Relaxed surfaces of Nb3Be3B (Fd-3m)

Miller indices refer to the conventional cell with roughly a = 11.4 Å. A slab's termination, or an adsorbate's site, needn't be the most stable one. Unless it was free, the lattice is the bulk crystal's, which may come from another functional.

A (111) slab (8 B, 24 Be and 24 Nb atoms), relaxed in r2SCAN with the first 21 atoms held:
56
Lattice="7.9782 0 0 -3.9891 6.9093 0 0 0 26.4085" pbc="T T F"
Be 0 0 11.209
Be 3.989 0 11.209
Be -1.995 3.455 11.209
B 1.995 3.455 11.209
Be 5.984 1.152 11.839
Nb 0.309 2.482 12.276
Nb 3.68 2.482 12.276
Nb 1.995 5.4 12.276
Be 1.995 0.21 12.504
Be -0.815 5.077 12.504
Be 4.805 5.077 12.504
Nb 4.299 0.179 13.904
Nb 7.669 0.179 13.904
Nb 5.984 3.097 13.904
B 0 2.303 14.466
B 3.989 2.303 14.466
Be -1.995 5.758 14.466
B 1.995 5.758 14.466
Nb 1.995 1.509 15.027
Nb 0.309 4.428 15.027
Nb 3.68 4.428 15.027
Nb 0.414 2.542 7.641
Nb 3.575 2.542 7.641
Nb 1.995 5.28 7.641
B 1.995 1.037 7.658
B -0.099 4.664 7.658
B 4.088 4.664 7.658
Be 5.984 1.152 8.135
Nb -1.995 3.903 8.543
Nb -3.601 6.685 8.543
Nb -0.388 6.685 8.543
Be -0.77 1.858 9.917
Be 4.759 1.858 9.917
Be 1.995 6.647 9.917
Nb 1.995 1.586 10.028
Nb 0.376 4.389 10.028
Nb 3.613 4.389 10.028
Be -1.995 5.758 10.565
Be -1.995 4.331 16.387
Be -3.23 6.471 16.387
Be -0.759 6.471 16.387
Nb -0.39 2.078 16.777
Nb 4.379 2.078 16.777
Nb 1.995 6.208 16.777
Be 1.995 3.455 16.903
Be 1.995 1.112 17.602
Be -0.034 4.626 17.602
Be 4.024 4.626 17.602
Be -1.995 5.758 18.125
B 5.984 1.152 18.194
Nb 4.154 0.095 18.749
Nb 7.813 0.095 18.749
Nb 5.984 3.264 18.749
Be 0.891 2.817 18.783
Be 3.098 2.817 18.783
Be 1.995 4.729 18.783

A (100) slab (16 B, 48 Be and 48 Nb atoms), relaxed in r2SCAN with the first 42 atoms held:
112
Lattice="7.9782 0 0 0 15.9564 0 0 0 26.0629" pbc="T T F"
Be 2.81 1.995 11.364
Be 5.168 1.995 11.364
Be 2.81 9.973 11.364
Be 5.168 9.973 11.364
Nb 0 1.995 11.76
Nb 0 9.973 11.76
Nb 1.685 4.299 12.198
Nb 6.293 4.299 12.198
Nb 1.685 7.669 12.198
Nb 6.293 7.669 12.198
Nb 1.685 12.277 12.198
Nb 6.293 12.277 12.198
Nb 1.685 15.647 12.198
Nb 6.293 15.647 12.198
Nb 3.989 5.984 12.635
Nb 3.989 13.962 12.635
Be 3.989 0.815 13.031
Be 3.989 3.174 13.031
Be 3.989 8.794 13.031
Be 3.989 11.152 13.031
Be 1.995 1.995 13.608
Be 5.984 1.995 13.608
B 1.995 5.984 13.608
B 5.984 5.984 13.608
Be 1.995 9.973 13.608
Be 5.984 9.973 13.608
B 1.995 13.962 13.608
B 5.984 13.962 13.608
Be 0 0.815 14.185
Be 0 3.174 14.185
Be 0 8.794 14.185
Be 0 11.152 14.185
Nb 0 5.984 14.581
Nb 0 13.962 14.581
Nb 2.304 4.299 15.018
Nb 5.674 4.299 15.018
Nb 2.304 7.669 15.018
Nb 5.674 7.669 15.018
Nb 2.304 12.277 15.018
Nb 5.674 12.277 15.018
Nb 2.304 15.647 15.018
Nb 5.674 15.647 15.018
B 1.056 1.787 8.069
B 6.922 10.18 8.069
Be 7.932 12.128 8.28
Be 0.046 15.795 8.28
Be 1.903 13.93 8.384
Be 6.075 13.994 8.384
Be 2.024 5.993 8.451
Be 5.954 5.974 8.451
Be 3.963 12.896 8.606
Be 4.015 15.027 8.606
Be 3.99 4.825 8.804
Be 3.988 7.142 8.804
Nb 3.969 2.126 8.905
Nb 4.009 9.841 8.905
B 7.913 1.632 9.313
Nb 1.678 3.489 9.343
Nb 6.301 8.478 9.343
B 0.065 10.335 9.313
Nb 2.04 0.423 9.425
Nb 6.233 3.447 9.364
Nb 1.745 8.52 9.364
Nb 5.939 11.545 9.425
Nb 5.923 0.476 9.454
Nb 2.055 11.491 9.454
Nb 0 5.984 10.097
Nb 0 13.962 10.076
Be 2.801 6.001 10.361
Be 5.177 5.966 10.361
Be 2.793 13.941 10.356
Be 5.185 13.982 10.356
B 0.004 0.181 10.451
B 7.974 11.786 10.451
B 7.957 3.938 10.72
B 0.021 8.029 10.72
Be 4.011 3.939 10.871
Be 3.967 8.029 10.871
Be 4.002 0.012 10.983
Be 3.977 11.955 10.983
Nb 3.992 1.972 15.514
Nb 3.987 9.995 15.514
Be 1.175 2.019 15.791
Be 6.806 2.018 15.792
Be 1.173 9.949 15.792
Be 6.804 9.948 15.791
Be -0.001 0.082 16.295
Be 0.001 11.885 16.295
Be 0.002 3.972 16.358
Be 7.977 7.995 16.358
B 3.99 3.879 16.547
B 3.988 8.088 16.547
B 3.991 0.078 16.596
B 3.987 11.89 16.596
Nb 3.989 5.984 16.828
Be 1.254 5.985 16.883
Be 6.724 5.983 16.883
Be 1.241 13.962 16.935
Nb 3.989 13.962 16.861
Be 6.738 13.962 16.935
Nb 2.171 0.64 17.712
Nb 5.806 0.645 17.715
Nb 2.226 3.424 17.7
Nb 5.758 3.424 17.699
Nb 2.221 8.543 17.699
Nb 5.753 8.543 17.7
Nb 2.172 11.322 17.715
Nb 5.808 11.327 17.712
Nb 0.003 1.799 18.213
Nb 7.975 10.168 18.213
Be 0 12.793 18.305
Be 0 15.131 18.305

A (110) slab (12 B, 36 Be and 36 Nb atoms), relaxed in r2SCAN with the first 28 atoms held:
84
Lattice="7.9782 0 0 0 11.2829 0 0 0 25.5682" pbc="T T F"
Be 0 0 11.379
Be 3.989 0 11.379
Nb 5.984 1.848 11.379
Be 0.815 2.244 11.379
Be 3.174 2.244 11.379
Nb 1.995 4.669 11.379
B 0 5.641 11.379
B 3.989 5.641 11.379
Nb 5.984 6.614 11.379
Be 4.805 9.039 11.379
Be 7.163 9.039 11.379
Nb 1.995 9.435 11.379
Be 1.995 0.577 12.558
Be 5.984 10.706 12.558
Nb 4.299 4.231 13.064
Nb 7.669 4.231 13.064
Nb 0.309 7.052 13.064
Nb 3.68 7.052 13.064
Be 1.995 2.821 13.374
B 5.984 2.821 13.374
B 1.995 8.462 13.374
Be 5.984 8.462 13.374
Nb 4.299 1.41 13.683
Nb 7.669 1.41 13.683
Nb 0.309 9.873 13.683
Nb 3.68 9.873 13.683
Be 1.995 5.065 14.189
Be 5.984 6.218 14.189
B 0 0 7.18
B 3.989 0 7.18
Nb 1.995 0.914 7.484
Nb 5.984 3.891 7.539
Nb 1.995 7.392 7.539
Nb 5.984 10.369 7.484
Be 0.865 3.469 7.614
Be 3.124 3.469 7.614
Be 4.854 7.814 7.614
Be 7.113 7.814 7.614
Be 0 5.641 7.708
Be 3.989 5.641 7.708
Be 1.995 5.134 8.709
Be 5.984 6.149 8.709
Nb 4.307 1.325 9.014
Nb 7.661 1.325 9.014
Nb 0.318 9.958 9.014
Nb 3.671 9.958 9.014
B 5.984 2.701 9.32
B 1.995 8.582 9.32
Be 1.995 2.803 9.465
Be 5.984 8.48 9.465
Nb 4.393 4.199 9.736
Nb 7.574 4.199 9.736
Nb 0.404 7.083 9.736
Nb 3.585 7.083 9.736
Be 1.995 0.573 10.202
Be 5.984 10.71 10.202
Nb 1.995 0.869 15.299
Be 0 5.641 15.322
Be 3.989 5.641 15.322
Nb 5.984 10.414 15.299
B 0 0 15.439
B 3.989 0 15.439
Be 0.778 3.378 15.354
Be 3.211 3.378 15.354
Be 4.768 7.905 15.354
Be 7.2 7.905 15.354
Nb 5.984 3.615 15.465
Nb 1.995 7.668 15.465
Be 1.995 5.097 16.48
Be 5.984 6.186 16.48
Nb 4.503 1.559 16.937
Nb 7.465 1.559 16.937
Nb 0.514 9.723 16.937
Nb 3.476 9.723 16.937
Be 1.995 2.8 17.108
Be 5.984 8.483 17.108
Be 1.995 0.506 17.723
Nb 4.26 4.426 17.651
Nb 7.707 4.426 17.651
Nb 0.271 6.856 17.651
Nb 3.718 6.856 17.651
Be 5.984 10.777 17.723
B 5.984 3.03 17.804
B 1.995 8.253 17.804

A (210) slab (20 B, 60 Be and 60 Nb atoms), relaxed in r2SCAN with the first 52 atoms held:
140
Lattice="11.2829 0 0 -5.6414 12.6146 0 0 0 27.3418" pbc="T T F"
Nb 7.052 6.068 11.513
Be 0.577 7.827 11.46
Nb 4.231 5.481 11.709
Be -2.244 10.865 11.69
B 2.821 3.784 11.948
Be 8.462 3.784 11.948
Be 0 10.092 11.948
B 5.641 10.092 11.948
Nb 1.41 2.088 12.187
Be 2.244 9.318 12.206
Nb 9.873 1.501 12.383
Be -0.577 12.357 12.436
Nb -1.848 8.2 12.579
Nb 4.669 8.2 12.579
Be -0.577 4.042 12.722
Nb 4.231 2.284 12.774
Nb 7.052 1.696 12.97
Be 2.244 7.081 12.952
Be 2.821 0 13.209
B 8.462 0 13.209
Be 0 6.307 13.209
B 5.641 6.307 13.209
Nb 4.231 10.918 13.449
Be -2.244 5.534 13.467
Nb -4.231 10.331 13.644
Be 0.577 8.572 13.697
Nb 1.848 4.415 13.84
Nb 6.614 4.415 13.84
Be 0.577 0.258 13.983
Nb 1.41 11.114 14.036
Be 9.039 3.297 14.213
Nb -1.41 10.527 14.232
Be 0 2.523 14.471
B 5.641 2.523 14.471
B -2.821 8.83 14.471
Be 2.821 8.83 14.471
Be 2.244 1.749 14.729
Nb 7.052 7.134 14.71
Nb 4.231 6.547 14.906
Be -0.577 4.788 14.959
Nb 4.669 0.631 15.102
Nb 9.435 0.631 15.102
Be 5.065 9.088 15.244
Nb -1.41 7.329 15.297
Nb 1.41 6.742 15.493
Be -3.397 12.127 15.474
B 2.821 5.046 15.732
Be 8.462 5.046 15.732
B 0 11.353 15.732
Be 5.641 11.353 15.732
Nb 4.231 3.349 15.972
Be 3.397 10.58 15.99
Be -0.678 2.305 7.723
Nb 4.058 10.602 7.706
Nb -0.986 10.78 7.74
B 2.939 2.441 7.92
B -0.002 8.897 7.935
Nb -1.713 4.825 7.986
Be 5.144 6.659 8.081
Nb 1.44 3.961 8.188
Be -3.431 9.683 8.281
Nb 4.266 0.769 8.534
Be 8.427 2.39 8.464
Be 5.756 8.769 8.505
Nb 6.798 0.175 8.597
Be 3.529 8.047 8.627
Nb 7.604 6.813 8.816
Nb 1.408 1.154 8.935
Nb 0.936 7.108 8.869
Be 6.178 11.027 8.955
Be 6.213 2.679 9.081
B 0.016 5.135 9.234
Be 3.385 5.898 9.245
B 2.703 11.362 9.162
Nb 9.887 0.325 9.27
Be 5.66 5.072 9.559
Nb 1.341 9.682 9.63
Be -2.859 11.347 9.599
Be 7.826 4.249 9.719
Nb -1.322 9.039 9.836
Nb 3.67 3.159 9.931
Nb -0.965 3.195 9.989
Be 5.15 7.328 10.107
Nb 4.165 9.927 10.244
Be -0.599 11.581 10.238
Be 7.9 1.955 10.487
B 0.019 1.322 10.645
Be 5.623 1.207 10.746
B -2.752 7.503 10.657
Nb 7.1 9.103 10.682
Nb -1.371 5.88 10.828
Be 2.811 7.591 10.761
Be 3.339 0.491 10.957
Nb 1.449 5.3 11.001
Be 6.173 3.558 11.182
Nb 1.925 11.973 11.241
Nb -4.794 12.03 11.375
Nb 7.117 2.662 16.099
Be 0.579 1.024 16.249
Nb 0.827 9.371 16.313
Be 6.204 5.265 16.439
Nb -3.709 9.473 16.459
Be 3.392 8.34 16.739
Nb 9.932 3.004 16.806
Nb 1.399 3.643 16.787
Be 2.819 1.264 16.868
Be 5.615 7.613 16.926
Nb 1.524 12.287 16.944
B 8.597 1.273 17.026
Be 7.891 6.881 17.146
B -0.022 7.463 17.06
Be 5.057 9.864 17.442
Nb -1.468 11.349 17.429
Be 5.214 1.54 17.646
Nb 3.713 5.72 17.681
Nb -0.923 5.585 17.808
Be 7.834 4.513 17.913
Be 5.709 3.786 17.975
Nb -4.224 11.776 17.966
Nb 4.38 12.51 18.034
Be 2.765 10.086 18.052
Nb -1.482 8.492 18.268
Be 3.416 2.981 18.412
Nb 1.573 7.62 18.549
Be 6.193 6.106 18.582
B -0.164 3.509 18.709
B -2.908 10.144 18.681
Be 0.603 10.326 18.668
Nb 1.086 1.689 18.752
Be 3.576 0.77 18.877
Nb 7.776 1.927 18.939
B 10.056 2.083 18.989
Nb 6.867 8.558 18.998
Be 0.102 12.554 19.033
Be 8.31 6.401 19.138
Nb 4.322 8.079 19.219
Be 2.144 11.853 19.327
Nb 1.561 4.801 19.411
B 3.059 6.356 19.738
Nb 9.338 4.069 19.826

A (211) slab (20 B, 60 Be and 60 Nb atoms), relaxed in r2SCAN with the first 52 atoms held:
140
Lattice="7.9782 0 0 0 19.5425 0 0 0 26.2955" pbc="T T F"
Nb 4.299 1.067 11.023
Nb 7.669 1.067 11.023
Nb 4.299 15.724 11.023
Nb 7.669 15.724 11.023
Be 1.995 14.324 11.055
Be 4.805 7.81 11.315
Be 7.163 7.81 11.315
Nb 1.995 2.695 11.639
Nb 1.995 7.581 11.639
Be 1.995 0 11.996
B 5.984 0 11.996
Be 5.984 5.884 11.996
B 1.995 9.771 11.996
Be 5.984 9.771 11.996
Be 5.984 13.658 11.996
Nb 1.995 11.961 12.354
Nb 1.995 16.847 12.354
Be 4.805 11.733 12.677
Be 7.163 11.733 12.677
Be 1.995 5.219 12.938
Nb 4.299 3.819 12.969
Nb 7.669 3.819 12.969
Nb 4.299 18.476 12.969
Nb 7.669 18.476 12.969
Be 0 6.514 13.148
Be 3.989 6.514 13.148
B 0 16.285 13.148
B 3.989 16.285 13.148
Nb 0.309 9.21 13.326
Nb 3.68 9.21 13.326
Nb 0.309 14.095 13.326
Nb 3.68 14.095 13.326
Be 5.984 7.81 13.358
Be 0.815 1.296 13.619
Be 3.174 1.296 13.619
Nb 5.984 1.067 13.942
Nb 5.984 15.724 13.942
Be 1.995 3.257 14.299
B 5.984 3.257 14.299
Be 1.995 7.144 14.299
B 1.995 13.028 14.299
Be 5.984 13.028 14.299
Be 1.995 18.913 14.299
Nb 5.984 5.447 14.657
Nb 5.984 10.333 14.657
Be 0.815 5.219 14.98
Be 3.174 5.219 14.98
Be 5.984 18.247 15.241
Nb 0.309 11.961 15.272
Nb 3.68 11.961 15.272
Nb 0.309 16.847 15.272
Nb 3.68 16.847 15.272
B 1.995 3.35 7.236
Be 5.984 7.086 7.8
Be 1.995 12.979 7.784
Nb 1.995 5.365 7.892
Nb 1.995 10.381 7.997
B 4.134 9.92 8.202
B 7.834 9.92 8.202
Be 4.784 5.331 8.281
Be 7.184 5.331 8.281
Nb 4.416 12.102 8.406
Nb 7.551 12.102 8.406
Nb 4.061 16.711 8.44
Nb 7.906 16.711 8.44
Be 1.995 18.223 8.631
Nb 0.562 2.85 8.774
Nb 3.427 2.85 8.774
Nb 0.353 7.829 8.804
Nb 3.636 7.829 8.804
Be 0.025 19.333 8.874
Be 3.964 19.333 8.874
Be 5.984 1.068 9.098
Be 0.822 14.289 9.125
Be 3.168 14.289 9.125
Nb 5.984 9.343 9.298
B 5.984 16.202 9.285
Nb 5.984 14.006 9.42
B 1.995 6.607 9.626
Be 1.995 0.629 9.771
Be 1.995 12.355 9.777
Be 1.995 16.227 9.849
Be 5.984 6.533 9.875
Nb 5.984 3.802 10.174
Nb 5.984 18.237 10.164
Nb 0.402 10.287 10.527
Nb 3.587 10.287 10.527
Be 0.746 18.179 10.486
Be 3.243 18.179 10.486
Nb 0.362 5.429 10.563
Nb 3.627 5.429 10.563
Be 5.984 11.712 10.634
B 0.028 3.251 10.825
B 3.961 3.251 10.825
Be 3.99 12.981 10.885
Be 7.977 12.981 10.885
Be 3.993 0.036 15.407
Be 7.975 0.036 15.407
B 4.004 9.788 15.464
B 7.963 9.788 15.464
Nb 4.354 7.601 15.611
Nb 7.613 7.601 15.611
Be 1.995 1.32 15.679
Nb 4.381 2.73 15.761
Nb 7.587 2.73 15.761
Be 4.751 14.362 15.84
Be 7.216 14.362 15.84
Nb 1.995 9.235 16.13
Nb 1.995 14.133 16.301
Be 1.995 6.523 16.417
Be 5.984 12.401 16.527
Be 5.984 16.351 16.492
Be 5.984 0.643 16.633
B 5.984 6.563 16.677
B 1.995 16.294 16.869
Nb 1.995 18.513 16.898
Nb 1.995 3.721 16.979
Be 4.812 18.278 17.099
Be 7.155 18.278 17.099
Be 1.995 11.745 17.395
Nb 4.35 5.371 17.481
Nb 7.617 5.371 17.481
Nb 4.52 10.143 17.517
Nb 7.447 10.143 17.517
Be 4.072 13.181 17.483
Be 7.895 13.181 17.483
Be 5.984 14.337 17.694
Nb 0.129 15.794 17.838
Nb 3.861 15.794 17.838
Nb 0.454 1.065 17.906
Nb 3.535 1.065 17.906
Be 0.788 7.792 18.009
Be 3.201 7.792 18.009
B 0.148 3.274 18.089
B 3.841 3.274 18.089
Nb 5.984 2.975 18.179
Nb 5.984 8.033 18.241
Be 1.995 6 18.483
Be 1.995 9.585 18.498
B 1.995 19.451 18.902

A (331) slab (16 B, 48 Be and 48 Nb atoms), relaxed in r2SCAN with the first 41 atoms held:
112
Lattice="7.9782 0 0 3.9891 17.3881 0 0 0 24.9792" pbc="T T F"
Be 1.995 0.291 10.618
B 3.989 5.491 10.603
B 7.978 5.491 10.603
Be 5.984 10.691 10.589
B 5.984 14.185 10.603
Be 9.973 14.185 10.603
Nb 1.995 4.544 10.826
Be 9.973 16.556 10.882
Nb 4.299 12.883 11.228
Nb 7.669 12.883 11.228
Be 0.815 2.184 11.383
Be 3.174 2.184 11.383
Nb 5.984 1.799 11.474
Be 0 0 11.897
Be 3.989 0 11.897
Nb 3.68 7.25 11.92
Nb 8.288 7.25 11.92
B 1.995 8.694 11.897
Be 5.984 8.694 11.897
Nb 3.68 10.138 11.875
Nb 8.288 10.138 11.875
Nb 5.984 15.589 12.321
Be 8.794 15.204 12.412
Be 11.152 15.204 12.412
Nb 4.299 4.505 12.567
Nb 7.669 4.505 12.567
Be 1.995 0.832 12.913
Nb 9.973 12.844 12.969
Be 1.995 3.203 13.192
B 5.984 3.203 13.192
Be 5.984 6.697 13.206
B 3.989 11.897 13.192
B 7.978 11.897 13.192
Be 9.973 17.097 13.177
Nb 5.984 10.95 13.415
Be 1.995 5.574 13.471
Nb 4.299 1.901 13.816
Nb 7.669 1.901 13.816
Be 4.805 8.59 13.971
Be 7.163 8.59 13.971
Nb 1.995 8.205 14.062
B 1.995 7.907 7.522
Nb 3.72 9.264 7.496
Nb 8.247 9.264 7.496
B 4.01 16.364 7.883
B 7.957 16.364 7.883
Nb 5.984 17.261 8.012
Be 5.984 5.513 8.13
Be 5.984 7.859 8.247
Be 9.973 11.245 8.271
Nb 9.973 15.601 8.336
Be 1.995 4.417 8.355
Be 5.984 10.092 8.491
Nb 3.482 6.654 8.73
Nb 8.485 6.654 8.73
B 5.984 2.193 9.044
Nb 5.984 12.724 8.963
Be 3.101 13.099 8.954
Be 8.866 13.099 8.954
Nb 4.371 0.717 9.327
Nb 7.596 0.717 9.327
Be 1.995 2.29 9.41
Nb 4.474 3.731 9.425
Nb 7.493 3.731 9.425
Be 4.006 10.98 9.413
Be 7.961 10.98 9.413
Nb 9.973 9.094 9.637
Be 4.747 8.764 9.875
Be 7.22 8.764 9.875
Nb 4.316 15.486 9.955
Nb 7.651 15.486 9.955
Nb 5.984 6.348 10.426
Be 9.973 11.745 10.46
Be 9.973 15.106 14.39
Be 4.007 6.394 14.474
Be 7.961 6.394 14.474
Nb 4.394 13.681 14.466
Nb 7.573 13.681 14.466
Nb 4.285 16.637 14.469
Nb 7.682 16.637 14.469
B 5.984 15.251 14.554
Be 3.22 4.218 14.942
Be 8.747 4.218 14.942
Nb 5.984 4.432 15.039
Nb 3.557 10.756 15.084
Nb 8.41 10.756 15.084
Nb 1.995 1.771 15.498
Be 5.984 7.114 15.475
Be 9.973 12.993 15.616
Be 1.995 6.124 15.69
Be 5.984 9.625 15.668
Be 5.984 12.005 15.823
Nb 5.984 0.008 15.897
B 3.964 0.877 16.036
B 8.003 0.877 16.036
B 9.973 9.344 16.05
Be 8.86 14.858 16.341
Be 11.085 14.858 16.341
Nb 3.815 8.192 16.418
Nb 8.152 8.192 16.418
Nb 5.984 14.419 16.541
Be 1.995 4.122 16.73
Be 3.937 12.745 16.734
Be 8.03 12.745 16.734
Nb 4.401 2.9 16.831
Nb 7.566 2.9 16.831
Nb 4.218 5.654 17.017
Nb 7.749 5.654 17.017
Be 4.827 10.827 17.247
Be 7.14 10.827 17.247
Nb 9.973 11.129 17.304
B 5.984 4.369 17.472

A (311) slab (12 B, 36 Be and 36 Nb atoms), relaxed in r2SCAN with the first 28 atoms held:
84
Lattice="7.9782 0 0 -3.9891 13.2303 0 0 0 24.4579" pbc="T T F"
Nb 0.309 9.902 10.792
Nb 3.68 9.902 10.792
Be 1.995 0.601 11.085
B 5.984 0.601 11.085
Be 1.995 5.904 11.104
Be 0 7.217 11.085
Be 3.989 7.217 11.085
Be -1.995 8.529 11.066
Nb -0.309 4.531 11.378
Nb 4.299 4.531 11.378
Nb -1.995 11.24 11.906
Be 1.995 8.037 12.11
Nb 0.309 12.95 12.229
Nb 3.68 12.95 12.229
Be 0.815 2.16 12.457
Be 3.174 2.16 12.457
Nb 5.984 1.991 12.816
Be 1.995 4.21 12.786
B 5.984 4.21 12.786
Nb 5.984 6.429 12.757
B 0 10.825 12.786
B 3.989 10.825 12.786
Be 0.815 6.26 13.115
Be 3.174 6.26 13.115
Nb -0.309 8.699 13.343
Nb 4.299 8.699 13.343
Be 1.995 0.382 13.463
Nb 1.995 10.41 13.666
Nb 0.798 2.656 7.559
Nb 3.192 2.656 7.559
B 1.995 6.759 7.596
Be 5.984 1.173 7.945
Be -1.995 11.946 8.011
Be -3.948 13.11 8.043
Be -0.041 13.11 8.043
Be 5.984 6.459 8.074
Nb 0.105 10.457 8.078
Nb 3.885 10.457 8.078
Nb 5.984 3.873 8.736
Be 1.995 0.786 8.841
Nb 0.437 5.826 8.798
Nb 3.552 5.826 8.798
B 1.995 10.146 9.089
Be -0.837 8.141 9.173
Be 4.826 8.141 9.173
B 0.059 3.691 9.297
B 3.93 3.691 9.297
Nb 1.995 12.321 9.425
Nb 1.995 7.993 9.471
Be -1.995 10.165 9.515
Be -3.245 12.255 9.837
Be -0.744 12.255 9.837
Nb -0.396 1.558 9.918
Nb 4.385 1.558 9.918
Be 5.984 6.343 10.143
Nb 1.995 3.247 10.194
Nb -0.387 3.949 14.312
Nb 4.376 3.949 14.312
Be 1.995 7.773 14.317
Be 0.052 1.267 14.4
Be 3.937 1.267 14.4
Be 1.995 2.552 14.446
Be 1.995 13.077 14.371
B -1.995 7.832 14.521
Nb -0.414 11.705 14.836
Nb 4.404 11.705 14.836
Nb 1.995 5.16 15.319
Be 5.984 2.121 15.533
Nb -0.343 6.808 15.571
Nb 4.332 6.808 15.571
Be 0.797 9.352 15.697
Be 3.192 9.352 15.697
Nb -1.995 9.436 15.894
Be 1.995 11.549 15.86
Nb 1.995 0.494 16.073
Be 4.815 0.329 16.173
Be 7.153 0.329 16.173
Be 1.995 7.656 16.439
B -1.995 11.531 16.419
B 0.152 4.829 16.506
B 3.837 4.829 16.506
Nb 0.506 2.658 16.633
Nb 3.483 2.658 16.633
Nb 5.984 4.562 16.673

A (211) slab (20 B, 60 Be and 60 Nb atoms), relaxed in r2SCAN with the first 47 atoms held:
140
Lattice="7.9782 0 0 0 19.5425 0 0 0 25.9382" pbc="T T F"
Nb 4.299 1.067 11.023
Nb 7.669 1.067 11.023
Nb 4.299 15.724 11.023
Nb 7.669 15.724 11.023
Be 1.995 14.324 11.055
Be 4.805 7.81 11.315
Be 7.163 7.81 11.315
Nb 1.995 2.695 11.639
Nb 1.995 7.581 11.639
Be 1.995 0 11.996
B 5.984 0 11.996
Be 5.984 5.884 11.996
B 1.995 9.771 11.996
Be 5.984 9.771 11.996
Be 5.984 13.658 11.996
Nb 1.995 11.961 12.354
Nb 1.995 16.847 12.354
Be 4.805 11.733 12.677
Be 7.163 11.733 12.677
Be 1.995 5.219 12.938
Nb 4.299 3.819 12.969
Nb 7.669 3.819 12.969
Nb 4.299 18.476 12.969
Nb 7.669 18.476 12.969
Be 0 6.514 13.148
Be 3.989 6.514 13.148
B 0 16.285 13.148
B 3.989 16.285 13.148
Nb 0.309 9.21 13.326
Nb 3.68 9.21 13.326
Nb 0.309 14.095 13.326
Nb 3.68 14.095 13.326
Be 5.984 7.81 13.358
Be 0.815 1.296 13.619
Be 3.174 1.296 13.619
Nb 5.984 1.067 13.942
Nb 5.984 15.724 13.942
Be 1.995 3.257 14.299
B 5.984 3.257 14.299
Be 1.995 7.144 14.299
B 1.995 13.028 14.299
Be 5.984 13.028 14.299
Be 1.995 18.913 14.299
Nb 5.984 5.447 14.657
Nb 5.984 10.333 14.657
Be 0.815 5.219 14.98
Be 3.174 5.219 14.98
B 1.995 3.197 7.26
B 5.984 13.216 7.354
Be 5.984 3.3 7.802
Be 5.984 6.989 7.799
Be 1.995 12.899 7.786
Be 5.984 18.657 7.794
Nb 1.995 5.225 7.947
Nb 1.995 10.269 7.956
B 4.115 9.817 8.214
B 7.852 9.817 8.214
Be 4.77 5.194 8.287
Be 7.198 5.194 8.287
Nb 4.404 12.04 8.325
Nb 7.563 12.04 8.325
Nb 4.225 16.765 8.342
Nb 7.742 16.765 8.342
Be 1.995 18.193 8.554
Nb 0.462 2.762 8.716
Nb 3.527 2.762 8.716
Nb 0.338 7.724 8.795
Nb 3.651 7.724 8.795
Be 4.05 19.338 8.794
Be 7.917 19.338 8.794
Be 5.984 1.23 8.9
Be 0.834 14.258 9.13
Be 3.155 14.258 9.13
Nb 5.984 9.301 9.302
Nb 5.984 14.02 9.39
B 5.984 16.193 9.479
B 1.995 6.532 9.633
Be 1.995 0.596 9.748
Be 1.995 12.336 9.772
Be 1.995 16.24 9.755
Be 5.984 6.504 9.873
Nb 5.984 3.768 10.149
Nb 5.984 18.235 10.28
Be 0.761 18.177 10.443
Be 3.229 18.177 10.443
Nb 0.404 10.29 10.507
Nb 3.585 10.29 10.507
Nb 0.352 5.443 10.628
Nb 3.637 5.443 10.628
Be 5.984 11.704 10.624
B 0.035 3.252 10.804
B 3.954 3.252 10.804
Be 0.001 12.978 10.887
Be 3.988 12.978 10.887
Nb 0.359 11.872 15.242
Nb 3.63 11.872 15.242
Be 5.984 18.228 15.158
Be 0.007 0.043 15.414
Be 3.982 0.043 15.414
Nb 0.36 16.782 15.384
Nb 3.629 16.782 15.384
B 4.024 9.73 15.469
B 7.943 9.73 15.469
Be 1.995 1.325 15.65
Nb 4.385 7.576 15.623
Nb 7.583 7.576 15.623
Nb 4.386 2.74 15.767
Nb 7.581 2.74 15.767
Be 4.746 14.351 15.807
Be 7.222 14.351 15.807
Nb 1.995 9.321 16.14
Nb 1.995 14.312 16.143
Be 1.995 6.495 16.496
Be 5.984 12.37 16.485
Be 5.984 16.337 16.466
Be 5.984 0.646 16.62
B 5.984 6.454 16.663
Nb 1.995 18.551 16.876
Nb 1.995 3.648 16.981
B 1.995 16.329 17.115
Be 4.826 18.271 17.109
Be 7.141 18.271 17.109
Be 1.995 11.961 17.182
Be 4.016 13.182 17.408
Be 7.951 13.182 17.408
Nb 4.389 5.288 17.494
Nb 7.579 5.288 17.494
Nb 4.655 10.065 17.501
Nb 7.313 10.065 17.501
Be 5.984 14.268 17.662
Nb 0.556 1.036 17.842
Nb 3.433 1.036 17.842
Be 0.793 7.757 17.912
Be 3.196 7.757 17.912
Nb 0.052 15.786 17.878
Nb 3.937 15.786 17.878
B 0.151 3.193 18.092
B 3.838 3.193 18.092
Nb 5.984 2.9 18.194
Nb 5.984 7.883 18.262
